Relaxed crystal structures

Cs3RbPb4 (Cmcm), relaxed in r2SCAN:
{"group": "Cmcm", "cell": {"a": 7.398, "b": 18.906, "c": 11.765}, "sites": [["Cs", "4c", 0, 0.2415, 0.25], ["Cs", "8f", 0, 0.3851, 0.548], ["Rb", "4a", 0, 0, 0], ["Pb", "8f", 0, 0.1849, 0.6186], ["Pb", "8g", 0.224, 0.9276, 0.25]]}

Cs3NaPb4 (Pmmn), relaxed in r2SCAN:
{"group": "Pmmn", "origin": 2, "cell": {"a": 7.537, "b": 13.881, "c": 7.482}, "sites": [["Cs", "2b", 0.25, 0.75, 0.455], ["Cs", "4e", 0.25, 0.5091, 0.8368], ["Na", "2a", 0.25, 0.25, 0.6922], ["Pb", "4f", 0.4665, 0.25, 0.0576], ["Pb", "4e", 0.25, 0.3667, 0.3273]]}

Cs3AgPb4 (Pmmn), relaxed in r2SCAN:
{"group": "Pmmn", "origin": 2, "cell": {"a": 7.521, "b": 14.055, "c": 6.984}, "sites": [["Cs", "2b", 0.25, 0.75, 0.4488], ["Cs", "4e", 0.25, 0.5049, 0.8288], ["Ag", "2a", 0.25, 0.25, 0.6871], ["Pb", "4f", 0.4663, 0.25, 0.04], ["Pb", "4e", 0.25, 0.3646, 0.3338]]}

Cs3RbPb4 (Pmn21), relaxed in r2SCAN:
{"group": "Pmn2_1", "cell": {"a": 9.909, "b": 8.051, "c": 10.069}, "sites": [["Cs", "4b", 0.7882, 0.1402, 0.25], ["Cs", "2a", 0, 0.642, 0.0337], ["Rb", "2a", 0, 0.6339, 0.4738], ["Pb", "4b", 0.3396, 0.619, 0.2482], ["Pb", "2a", 0, 0.119, 0.5924], ["Pb", "2a", 0, 0.1231, 0.9055]]}

Cs3TlPb4 (Pmmn), relaxed in r2SCAN:
{"group": "Pmmn", "origin": 2, "cell": {"a": 7.701, "b": 13.197, "c": 7.891}, "sites": [["Cs", "2b", 0.25, 0.75, 0.3401], ["Cs", "4e", 0.25, 0.4949, 0.7994], ["Tl", "2a", 0.25, 0.25, 0.5296], ["Pb", "4f", 0.4596, 0.25, 0.1472], ["Pb", "4e", 0.25, 0.4273, 0.2915]]}

Cs3LiPb4 (Pmn21), relaxed in r2SCAN:
{"group": "Pmn2_1", "cell": {"a": 10.327, "b": 8.361, "c": 9.198}, "sites": [["Cs", "4b", 0.7645, 0.173, 0.25], ["Cs", "2a", 0, 0.6562, 0.1141], ["Li", "2a", 0, 0.4791, 0.5761], ["Pb", "4b", 0.3431, 0.6316, 0.3108], ["Pb", "2a", 0, 0.1385, 0.5982], ["Pb", "2a", 0, 0.0927, 0.9276]]}
